Relaxed structures from a DFT study of N on Si's site in Si (Fd-3m)

They can include metastable forms and reference structures, such as a clean host or a free molecule. Learned potentials proposed many of the starting structures, and made any amorphous part.

A periodic cell (NSi255, charge +1), relaxed in DD-r2SCAN (8.5% exact exchange):
256
Lattice="-10.8755 10.8755 10.8755 10.8755 -10.8755 10.8755 10.8755 10.8755 -10.8755" pbc="T T T"
Si 9.514 9.515 -9.516
Si 8.155 10.875 -8.156
Si 6.796 9.516 -6.796
Si 12.228 9.51 -6.799
Si 8.15 8.151 -5.438
Si 13.591 8.156 -5.438
Si 5.449 10.876 -5.425
Si 10.874 10.874 -5.438
Si 14.951 4.1 -4.056
Si 6.79 6.787 -4.084
Si 12.231 6.797 -4.078
Si 4.078 9.516 -4.077
Si 9.515 9.513 -4.078
Si 6.818 12.234 -4.056
Si 4.08 14.954 -4.077
Si 16.311 2.725 -2.713
Si 8.15 5.432 -2.724
Si 13.589 5.472 -2.684
Si 5.436 8.151 -2.723
Si 10.869 8.151 -2.721
Si 2.718 10.875 -2.718
Si 8.189 10.872 -2.684
Si 5.442 13.594 -2.713
Si 14.953 1.36 -1.359
Si 6.79 4.072 -1.369
Si 12.231 4.079 -1.359
Si 4.076 6.775 -1.381
Si 9.51 6.792 -1.364
Si 1.358 9.515 -1.359
Si 6.796 9.513 -1.359
Si 12.23 9.512 -1.363
Si 4.078 12.236 -1.359
Si -0.002 0.002 0.001
Si 5.437 -0.002 0.001
Si 2.716 2.719 0.001
Si 8.15 2.718 -0.005
Si 13.591 2.718 0
Si 5.436 5.433 -0.005
Si 10.869 5.435 -0.005
Si 2.718 8.144 -0.012
Si 8.152 8.151 -0.005
Si -0.001 10.877 0
Si 5.436 10.874 0
Si 2.717 13.607 -0.012
Si 9.514 -1.36 1.359
Si 1.352 1.365 1.362
Si 6.796 1.36 1.359
Si 12.228 1.358 1.354
Si 17.672 1.36 1.359
Si 4.078 4.078 1.359
Si 9.514 4.078 1.357
Si 14.95 4.079 1.363
Si 1.358 6.797 1.359
Si 6.796 6.797 1.357
Si 12.23 6.793 1.356
Si -1.361 9.519 1.362
Si 4.075 9.51 1.354
Si 9.511 9.512 1.356
Si 1.36 12.241 1.354
Si 6.796 12.232 1.363
Si 4.078 14.954 1.359
Si 1.357 17.672 1.36
Si 10.874 -2.718 2.721
Si 16.312 -2.718 2.718
Si 2.718 0 2.719
Si 8.155 0 2.719
Si 13.593 0 2.719
Si -0.014 2.731 2.719
Si 5.449 2.731 2.72
Si 10.874 2.718 2.718
Si 16.312 2.718 2.721
Si 2.718 5.438 2.719
Si 13.593 5.441 2.719
Si 8.19 5.472 2.716
Si -0.001 8.156 2.721
Si 5.436 8.156 2.718
Si 10.95 8.232 2.692
Si 2.718 10.875 2.719
Si 8.159 10.876 2.719
Si -0.001 13.595 2.718
Si 5.436 13.594 2.721
Si 2.718 16.313 2.719
Si -0.014 19.019 2.72
Si 4.078 -4.079 4.079
Si 9.514 -4.078 4.081
Si 14.95 -4.078 4.076
Si 6.796 -1.361 4.079
Si 12.228 -1.358 4.084
Si -1.361 1.36 4.079
Si 4.083 1.365 4.077
Si 9.515 1.36 4.08
Si 14.958 1.358 4.085
Si -4.079 4.079 4.081
Si 1.357 4.078 4.079
Si 6.818 4.1 4.077
Si 12.236 4.078 4.076
Si -1.361 6.797 4.081
Si 4.078 6.797 4.08
Si 9.57 6.852 4.076
Si -4.075 9.512 4.083
Si 1.36 9.51 4.084
Si 6.796 9.519 4.076
Si -1.361 12.232 4.076
Si 4.075 12.24 4.085
Si 1.358 14.954 4.08
Si -1.382 17.651 4.078
Si 5.436 -5.433 5.444
Si 10.869 -5.435 5.443
Si 8.15 -2.718 5.444
Si 13.591 -2.718 5.438
Si 5.437 0.002 5.438
Si -2.715 2.718 5.444
Si 2.719 2.719 5.438
Si 8.16 2.725 5.438
Si 13.595 2.718 5.438
Si -5.434 5.435 5.444
Si -0.001 5.433 5.444
Si 5.442 5.443 5.438
Si 10.884 5.451 5.428
Si -2.717 8.151 5.443
Si 8.168 8.166 5.428
Si -0.001 10.874 5.438
Si 5.436 10.877 5.439
Si -2.733 13.585 5.429
Si -0.007 16.308 5.438
Si 10.862 0 5.451
Si 2.717 8.144 5.451
Si 2.718 13.607 5.451
Si 12.237 6.852 6.743
Si 9.57 9.519 6.743
Si -4.134 12.232 6.743
Si 9.51 -6.792 6.803
Si 6.79 -4.072 6.808
Si 12.231 -4.079 6.798
Si 4.074 -1.357 6.798
Si 9.493 -1.358 6.819
Si 1.361 1.357 6.798
Si 6.796 1.362 6.798
Si 12.233 1.36 6.798
Si -1.355 4.072 6.808
Si 4.08 4.079 6.798
Si 9.521 4.089 6.791
Si -4.075 6.792 6.802
Si 1.359 6.775 6.819
Si 6.806 6.803 6.792
Si -6.794 9.512 6.802
Si -1.361 9.513 6.798
Si 4.077 9.515 6.798
Si 1.358 12.236 6.798
Si 6.796 12.237 6.798
Si -1.371 14.948 6.792
Si 13.589 -5.472 8.123
Si 13.597 5.472 8.123
Si 10.884 8.166 8.144
Si -2.754 10.872 8.123
Si 8.189 10.879 8.123
Si -5.449 13.585 8.144
Si 10.869 -8.152 8.16
Si 8.15 -5.432 8.163
Si 5.427 -2.709 8.17
Si 10.868 -2.718 8.162
Si 2.718 0 8.16
Si 8.122 0.004 8.191
Si 0.008 2.709 8.17
Si 5.442 2.724 8.154
Si 10.875 2.725 8.152
Si -2.715 5.432 8.162
Si 2.721 5.404 8.191
Si 8.161 5.443 8.152
Si -5.434 8.151 8.16
Si -0.001 8.151 8.162
Si 5.442 8.157 8.152
Si 2.718 10.875 8.157
Si -0.007 13.594 8.152
Si 9.514 -9.514 9.517
Si 6.79 -6.787 9.523
Si 12.231 -6.797 9.516
Si 9.505 -4.072 9.523
Si 4.081 1.364 9.512
Si 9.515 1.362 9.516
Si -4.069 4.072 9.523
Si 6.801 4.083 9.512
Si 12.235 4.1 9.495
Si -6.796 6.797 9.516
Si -1.355 6.787 9.522
Si 4.08 6.797 9.516
Si 9.521 6.803 9.506
Si -9.515 9.519 9.516
Si -4.079 9.513 9.516
Si 1.357 9.516 9.516
Si 6.818 9.517 9.495
Si -6.801 12.232 9.516
Si -1.382 12.234 9.495
Si 4.074 -4.024 9.571
Si 6.742 -1.356 9.571
Si -1.306 1.356 9.571
Si 1.361 4.024 9.571
Si 8.15 -8.151 10.877
Si 5.427 -5.425 10.886
Si 10.868 -5.433 10.876
Si 8.143 -2.709 10.886
Si -2.707 2.709 10.886
Si 8.158 2.724 10.871
Si -5.433 5.433 10.877
Si 0.009 5.425 10.886
Si 5.442 5.441 10.871
Si 10.875 5.443 10.87
Si -8.156 8.156 10.877
Si -2.715 8.151 10.876
Si 2.719 8.157 10.876
Si 8.16 8.157 10.87
Si -0.014 10.876 10.864
Si 5.449 10.875 10.863
Si 2.69 -2.644 10.951
Si 0.074 -0.027 10.951
Si 5.362 0.027 10.951
Si 2.745 2.644 10.951
Si 9.493 -6.776 12.237
Si 6.741 -4.024 12.238
Si 6.8 1.364 12.231
Si -1.306 4.024 12.238
Si 4.081 4.083 12.231
Si 9.515 4.079 12.233
Si -4.058 6.775 12.237
Si 1.361 6.797 12.238
Si 6.796 6.797 12.233
Si -6.793 9.51 12.237
Si 4.083 9.518 12.23
Si 3.884 -1.166 12.428
Si 1.551 1.167 12.428
Si 8.121 -5.404 13.599
Si 5.362 -2.644 13.622
N 2.718 0.001 13.594
Si 8.153 0 13.595
Si 0.074 2.644 13.622
Si 5.362 2.644 13.567
Si -2.686 5.404 13.599
Si 2.718 5.435 13.595
Si 8.122 5.404 13.591
Si -5.426 8.144 13.594
Si 1.551 -1.166 14.761
Si 3.885 1.167 14.762
Si 4.081 -4.082 14.958
Si -1.365 1.364 14.958
Si 6.742 4.024 14.951
Si -4.079 4.079 14.957
Si 1.354 4.083 14.958
Si 2.745 -2.643 16.238
Si 0.074 0.028 16.238
Si 5.362 -0.027 16.239
Si 2.69 2.644 16.239
Si -2.723 2.724 16.319
Si 5.427 5.425 16.304
Si 4.074 4.024 17.619
Si 1.354 1.364 17.677
Si 2.718 0 19.03

A periodic cell (NSi255, net moment 1 μB), relaxed in DD-r2SCAN (8.5% exact exchange):
256
Lattice="-10.8755 10.8755 10.8755 10.8755 -10.8755 10.8755 10.8755 10.8755 -10.8755" pbc="T T T"
Si 10.876 10.872 -10.872
Si 9.513 9.513 -9.514
Si 8.155 10.874 -8.152
Si 14.947 6.8 -6.798
Si 6.797 9.515 -6.792
Si 12.225 9.509 -6.796
Si 8.153 8.152 -5.432
Si 13.588 8.157 -5.436
Si 5.453 10.879 -5.42
Si 10.875 10.873 -5.431
Si 6.791 6.786 -4.084
Si 12.228 6.796 -4.075
Si 4.08 9.518 -4.076
Si 9.518 9.512 -4.069
Si 4.081 14.962 -4.081
Si 6.824 12.233 -4.047
Si 8.152 5.435 -2.721
Si 13.591 5.422 -2.734
Si 5.439 8.154 -2.721
Si 10.878 8.161 -2.706
Si 2.719 10.88 -2.718
Si 8.201 10.876 -2.67
Si 5.441 13.599 -2.716
Si 14.947 1.359 -1.356
Si 20.386 1.357 -1.35
Si 1.361 4.082 -1.35
Si 6.791 4.072 -1.37
Si 12.228 4.081 -1.36
Si 17.673 4.07 -1.361
Si 4.078 6.792 -1.364
Si 9.513 6.797 -1.359
Si 14.967 6.771 -1.385
Si 1.359 9.522 -1.356
Si 6.8 9.515 -1.357
Si 4.079 12.24 -1.36
Si 5.437 0.001 0
Si 2.721 2.718 0.004
Si 8.153 2.724 -0.004
Si 13.588 2.721 0.001
Si 19.03 2.715 0.007
Si 0.003 5.439 0.007
Si 5.439 5.435 -0.002
Si 16.317 5.426 -0.004
Si 10.878 5.451 0.005
Si 13.612 8.125 -0.031
Si 2.718 8.153 -0.003
Si 8.157 8.158 0.002
Si 5.437 10.876 0
Si 2.715 13.612 -0.016
Si 2.717 19.032 0
Si 9.513 -1.357 1.357
Si 1.364 1.354 1.362
Si 6.797 1.364 1.359
Si 12.225 1.36 1.353
Si 17.669 1.359 1.365
Si -1.35 4.067 1.361
Si 4.08 4.08 1.362
Si 9.518 4.087 1.356
Si 14.952 4.079 1.361
Si 1.359 6.8 1.365
Si 6.8 6.799 1.359
Si 12.246 6.819 1.358
Si -1.361 9.517 1.361
Si 4.077 9.513 1.357
Si 9.516 9.518 1.362
Si 1.358 12.244 1.353
Si 6.798 12.233 1.362
Si 4.075 14.956 1.357
Si 1.353 17.672 1.359
Si 10.876 -2.716 2.716
Si 16.312 -2.72 2.72
Si 2.722 -0.004 2.723
Si 8.155 0.004 2.718
Si 13.597 0.004 2.715
Si 0.007 2.711 2.724
Si 5.453 2.736 2.722
Si 10.875 2.725 2.718
Si 16.312 2.721 2.725
Si -2.704 5.422 2.722
Si 2.719 5.438 2.724
Si 13.597 5.449 2.716
Si 8.201 5.486 2.72
Si -0.003 8.157 2.725
Si 5.437 8.156 2.72
Si 10.987 8.289 2.709
Si 2.714 10.872 2.715
Si 8.16 10.882 2.726
Si -0.007 13.594 2.718
Si 5.433 13.593 2.716
Si 2.714 16.313 2.718
Si -0.019 19.016 2.723
Si 9.511 -4.07 4.076
Si 6.794 -1.354 4.078
Si 12.239 -1.357 4.073
Si -1.36 1.359 4.084
Si 4.084 1.369 4.079
Si 9.516 1.365 4.078
Si 14.959 1.36 4.088
Si -4.078 4.081 4.085
Si 1.359 4.078 4.084
Si 6.824 4.109 4.077
Si 12.239 4.087 4.074
Si -1.363 6.796 4.085
Si 4.079 6.797 4.084
Si 9.594 6.878 4.064
Si 1.358 9.509 4.088
Si 6.798 9.518 4.077
Si -1.369 12.23 4.074
Si 4.075 12.229 4.073
Si 1.353 14.953 4.078
Si 6.787 14.958 4.076
Si -1.392 17.644 4.077
Si 8.154 -2.713 5.434
Si 13.597 -2.716 5.437
Si 5.437 0.005 5.44
Si 10.882 0.004 5.43
Si -2.715 2.719 5.45
Si 2.72 2.718 5.444
Si 8.16 2.73 5.439
Si 13.595 2.725 5.438
Si -0.002 5.433 5.45
Si 5.441 5.44 5.443
Si 10.888 5.464 5.425
Si -2.733 8.161 5.435
Si 8.171 8.166 5.43
Si -0.007 10.874 5.438
Si 5.433 10.872 5.437
Si -2.746 13.581 5.425
Si 2.713 13.587 5.431
Si -0.013 16.309 5.439
Si 5.43 16.314 5.434
Si 10.86 -5.416 5.452
Si 2.715 8.14 5.456
Si 8.134 13.608 5.452
Si 12.248 6.878 6.719
Si -4.16 12.22 6.719
Si 9.507 -6.79 6.805
Si 6.798 -4.08 6.789
Si 12.236 -4.07 6.802
Si 4.076 -1.359 6.798
Si 9.526 -1.358 6.787
Si 1.363 1.354 6.806
Si 6.797 1.366 6.8
Si 12.234 1.365 6.797
Si -1.351 4.069 6.816
Si 4.081 4.075 6.806
Si 9.524 4.097 6.788
Si -4.079 6.797 6.8
Si 1.36 6.769 6.828
Si 6.807 6.802 6.791
Si -1.369 9.513 6.794
Si 4.075 9.513 6.8
Si 9.53 9.525 6.782
Si 1.353 12.234 6.797
Si 6.787 12.233 6.802
Si -1.379 14.945 6.789
Si 4.076 14.943 6.787
Si 13.591 -5.446 8.149
Si 5.442 -2.724 8.145
Si 8.171 0.003 8.141
Si 13.592 5.486 8.111
Si 10.882 8.166 8.142
Si -2.768 10.876 8.111
Si 8.163 10.878 8.149
Si -5.449 13.586 8.142
Si 10.86 -8.143 8.179
Si 8.151 -5.433 8.162
Si 10.878 -2.713 8.158
Si 2.722 -0.004 8.168
Si 0.012 2.706 8.183
Si 5.432 2.715 8.17
Si 10.874 2.73 8.153
Si -2.717 5.435 8.16
Si 2.717 5.392 8.205
Si 8.158 5.441 8.155
Si -5.44 8.158 8.155
Si -0.006 8.152 8.159
Si 5.439 8.154 8.154
Si 2.713 10.874 8.157
Si -0.013 13.595 8.153
Si 5.43 13.59 8.158
Si 9.524 -4.08 9.515
Si 1.371 -1.361 9.538
Si 6.822 -1.374 9.491
Si 4.079 1.347 9.538
Si 9.512 1.366 9.515
Si -4.068 4.072 9.522
Si 6.796 4.08 9.516
Si 12.236 4.109 9.488
Si -6.797 6.799 9.512
Si -1.354 6.786 9.522
Si 4.078 6.793 9.518
Si 9.522 6.802 9.506
Si -9.515 9.518 9.514
Si -4.081 9.515 9.512
Si 1.353 9.515 9.516
Si 6.801 9.515 9.511
Si -6.8 12.233 9.514
Si -1.391 12.233 9.488
Si -1.282 1.345 9.597
Si 1.373 3.999 9.597
Si 5.468 -0.018 10.844
Si 8.167 -2.724 10.871
Si 10.873 0.006 10.876
Si -2.705 2.711 10.886
Si 8.143 2.715 10.881
Si -5.436 5.435 10.873
Si 0.007 5.422 10.886
Si 5.435 5.436 10.877
Si 10.87 5.44 10.871
Si -2.717 8.154 10.873
Si 2.717 8.156 10.876
Si 8.158 8.154 10.873
Si -0.018 10.879 10.86
Si 5.44 10.876 10.873
Si 0.111 -0.01 11.008
Si 2.728 2.606 11.008
Si 4.187 -1.469 12.126
Si 6.822 -4.104 12.221
Si 6.775 1.347 12.234
Si -1.345 4.063 12.244
Si 4.075 4.077 12.237
Si 9.506 4.075 12.232
Si -4.074 6.792 12.234
Si 1.36 6.795 12.238
Si 6.794 6.793 12.234
Si -6.796 9.513 12.235
Si 4.08 9.516 12.233
Si 1.502 1.216 12.575
Si 5.468 -2.751 13.576
Si 8.144 -0.004 13.591
Si 5.304 2.606 13.585
Si 0.007 2.711 13.63
Si -2.712 5.43 13.597
Si 2.711 5.433 13.602
Si 8.107 5.392 13.596
Si -5.436 8.153 13.595
N 2.382 0.335 13.93
Si 1.502 -1.02 14.81
Si 3.737 1.216 14.811
Si 4.079 -4.057 14.942
Si 6.775 -1.361 14.942
Si 6.715 4 14.94
Si -1.383 1.382 14.977
Si 1.335 4.101 14.977
Si 4.075 6.795 14.952
Si 2.728 -2.586 16.201
Si 5.304 -0.01 16.201
Si 5.432 -5.425 16.31
Si 0.007 0.035 16.306
Si 2.683 2.711 16.306
Si 5.427 5.422 16.306
Si 4.075 -1.357 17.672
Si 1.335 1.382 17.696
Si 4.068 4.063 17.658
Si 2.711 0.007 19.028

A periodic cell (NSi255, charge -1), relaxed in DD-r2SCAN (8.5% exact exchange):
256
Lattice="-10.8755 10.8755 10.8755 10.8755 -10.8755 10.8755 10.8755 10.8755 -10.8755" pbc="T T T"
Si 10.877 10.871 -10.873
Si 9.513 9.512 -9.513
Si 8.156 10.875 -8.152
Si 14.946 6.801 -6.796
Si 6.799 9.514 -6.791
Si 12.226 9.508 -6.795
Si 10.865 5.433 -5.435
Si 16.306 5.439 -5.441
Si 8.157 8.153 -5.43
Si 13.589 8.158 -5.431
Si 5.455 10.879 -5.42
Si 6.793 6.785 -4.086
Si 12.23 6.794 -4.072
Si 4.081 9.518 -4.076
Si 9.526 9.51 -4.064
Si 6.827 12.233 -4.047
Si 10.865 2.721 -2.723
Si 16.306 2.716 -2.717
Si 8.156 5.436 -2.72
Si 13.598 5.422 -2.734
Si 5.442 8.154 -2.721
Si 10.891 8.165 -2.696
Si 2.719 10.88 -2.719
Si 8.206 10.878 -2.669
Si 5.441 13.602 -2.72
Si 14.946 1.36 -1.355
Si 6.793 4.071 -1.371
Si 12.23 4.084 -1.362
Si 17.672 4.071 -1.359
Si 4.079 6.796 -1.36
Si 9.519 6.797 -1.359
Si 14.96 6.776 -1.381
Si 1.358 9.523 -1.355
Si 6.805 9.515 -1.357
Si 4.08 12.241 -1.361
Si 20.385 1.358 -1.348
Si 1.361 4.084 -1.348
Si 5.438 0.001 -0.002
Si 16.314 0.001 -0.001
Si 2.723 2.717 0.003
Si 8.157 2.726 -0.004
Si 13.589 2.725 0.002
Si 19.03 2.716 0.007
Si 0.003 5.439 0.007
Si 5.442 5.435 -0.002
Si 10.891 5.46 0.009
Si 2.718 8.156 -0.001
Si 8.164 8.16 0.003
Si 5.44 10.877 -0.001
Si 2.714 13.612 -0.017
Si 2.717 19.031 -0.002
Si 12.269 6.841 1.341
Si 9.513 -1.357 1.356
Si 1.367 1.352 1.362
Si 6.799 1.366 1.357
Si 12.226 1.362 1.352
Si 17.668 1.36 1.367
Si -1.347 4.065 1.364
Si 4.081 4.081 1.362
Si 9.526 4.093 1.354
Si 14.953 4.087 1.36
Si 1.358 6.801 1.367
Si 6.805 6.8 1.358
Si 4.079 9.514 1.358
Si 9.524 9.52 1.364
Si 1.357 12.244 1.352
Si 6.801 12.233 1.362
Si 4.075 14.956 1.356
Si 1.353 17.67 1.357
Si 5.438 -2.72 2.72
Si 10.877 -2.716 2.714
Si 16.314 -2.721 2.72
Si 2.723 -0.005 2.724
Si 8.156 0.005 2.719
Si 13.599 0.005 2.714
Si 0.01 2.708 2.723
Si 5.455 2.736 2.723
Si 10.877 2.728 2.717
Si 16.311 2.725 2.724
Si -2.704 5.422 2.715
Si 2.719 5.438 2.724
Si 8.206 5.488 2.721
Si 13.599 5.463 2.714
Si -0.007 8.158 2.724
Si 5.44 8.156 2.72
Si 11.002 8.296 2.709
Si 2.714 10.871 2.714
Si 8.164 10.883 2.727
Si -0.01 13.592 2.718
Si 5.435 13.593 2.714
Si 2.714 16.313 2.719
Si -0.018 19.015 2.723
Si 9.509 -4.067 4.077
Si 6.793 -1.352 4.08
Si 12.242 -1.357 4.071
Si -1.358 1.358 4.086
Si 4.086 1.368 4.081
Si 9.518 1.367 4.077
Si 14.961 1.362 4.087
Si -4.076 4.084 4.083
Si 1.36 4.076 4.086
Si 6.828 4.11 4.076
Si 12.244 4.093 4.069
Si -1.366 6.794 4.083
Si 4.08 6.795 4.085
Si 9.602 6.884 4.059
Si 1.357 9.508 4.087
Si 6.801 9.518 4.077
Si -1.375 12.225 4.069
Si 4.076 12.227 4.071
Si 1.352 14.952 4.077
Si 6.786 14.96 4.077
Si -1.391 17.642 4.076
Si 8.155 -2.712 5.435
Si 13.599 -2.716 5.436
Si 0.002 -0.002 5.447
Si 5.436 0.005 5.444
Si 10.886 0.004 5.427
Si -2.715 2.721 5.448
Si 2.72 2.717 5.447
Si 8.161 2.729 5.44
Si 13.596 2.728 5.436
Si -0.003 5.433 5.448
Si 5.441 5.436 5.446
Si 10.89 5.466 5.423
Si -2.742 8.166 5.422
Si 8.174 8.165 5.43
Si -0.01 10.874 5.436
Si 5.435 10.871 5.436
Si -2.747 13.579 5.423
Si 2.714 13.584 5.427
Si 10.86 -5.413 5.453
Si 2.714 8.139 5.455
Si 8.132 13.609 5.453
Si 12.254 6.884 6.711
Si -4.166 12.215 6.711
Si 9.507 -6.789 6.806
Si 6.797 -4.078 6.79
Si 12.236 -4.067 6.804
Si 4.077 -1.359 6.806
Si 9.529 -1.355 6.784
Si 1.369 1.35 6.812
Si 6.8 1.364 6.803
Si 12.236 1.367 6.795
Si -1.349 4.067 6.817
Si 4.084 4.068 6.812
Si 9.526 4.098 6.787
Si 14.959 4.093 6.787
Si -4.079 6.797 6.794
Si 1.361 6.766 6.829
Si 6.809 6.801 6.79
Si -1.374 9.51 6.787
Si 4.075 9.512 6.8
Si 9.523 9.528 6.79
Si 1.352 12.234 6.795
Si 6.786 12.233 6.804
Si -1.38 14.943 6.787
Si 4.073 14.941 6.784
Si 8.172 -0.004 8.141
Si 13.592 5.488 8.107
Si -5.441 8.16 8.149
Si 10.883 8.165 8.139
Si -2.769 10.878 8.107
Si -5.447 13.586 8.139
Si 10.86 -8.142 8.181
Si 8.152 -5.433 8.161
Si 13.592 -5.439 8.155
Si 5.445 -2.727 8.151
Si 10.878 -2.712 8.158
Si 2.724 -0.005 8.182
Si 0.015 2.704 8.185
Si 5.428 2.703 8.179
Si 10.873 2.729 8.152
Si -2.718 5.437 8.157
Si 2.716 5.388 8.207
Si 8.157 5.438 8.156
Si -0.008 8.153 8.156
Si 5.44 8.152 8.155
Si 2.714 10.875 8.157
Si 8.158 10.878 8.155
Si 9.523 -4.078 9.516
Si 6.818 -1.366 9.495
Si 9.51 1.364 9.514
Si -4.067 4.071 9.52
Si 6.797 4.075 9.517
Si 12.237 4.11 9.486
Si -6.796 6.8 9.508
Si -1.352 6.785 9.52
Si 4.079 6.789 9.519
Si 9.523 6.801 9.504
Si -4.081 9.515 9.508
Si 1.353 9.514 9.514
Si 6.798 9.514 9.515
Si -6.8 12.233 9.512
Si -1.391 12.233 9.486
Si 1.393 -1.378 9.56
Si -1.273 1.34 9.603
Si 4.096 1.325 9.56
Si 1.379 3.991 9.603
Si 5.445 -5.443 10.868
Si 2.806 -2.719 10.876
Si 8.162 -2.727 10.868
Si 5.437 -0.087 10.876
Si 10.869 0.005 10.877
Si -2.701 2.711 10.884
Si 8.134 2.703 10.885
Si -5.436 5.436 10.871
Si 0.008 5.419 10.884
Si 5.434 5.43 10.879
Si 10.867 5.436 10.872
Si -2.717 8.154 10.871
Si 2.717 8.154 10.875
Si 8.158 8.152 10.873
Si -0.018 10.88 10.858
Si 0.127 -0.01 11.015
Si 2.728 2.591 11.015
Si 6.818 -4.1 12.229
Si 9.507 -1.359 12.236
Si 6.753 1.325 12.217
Si -1.353 4.071 12.247
Si 4.074 4.069 12.239
Si 9.501 4.068 12.229
Si -4.078 6.796 12.234
Si 1.361 6.792 12.237
Si 6.794 6.789 12.234
Si -6.796 9.514 12.234
Si 4.08 9.515 12.233
Si 4.048 -1.33 12.265
Si 1.49 1.229 12.594
Si 5.437 -2.719 13.507
Si 8.131 -0.005 13.589
Si 5.298 2.591 13.585
Si -0.004 2.722 13.629
Si -2.718 5.436 13.597
Si 2.71 5.43 13.602
Si 8.106 5.388 13.597
N 2.272 0.446 14.041
Si 1.49 -1.001 14.823
Si 3.719 1.229 14.823
Si 4.096 -4.035 14.92
Si 6.753 -1.378 14.92
Si 6.71 3.991 14.934
Si -1.383 1.386 14.981
Si 1.332 4.102 14.981
Si 4.076 6.792 14.952
Si 2.728 -2.579 16.186
Si 5.298 -0.01 16.186
Si 5.428 -5.415 16.298
Si -0.004 0.035 16.317
Si 2.684 2.722 16.317
Si 5.428 5.419 16.305
Si 4.074 -1.355 17.664
Si 1.332 1.386 17.696
Si 4.066 4.071 17.666
Si 2.711 0.008 19.024
Si 1.361 -1.357 20.387
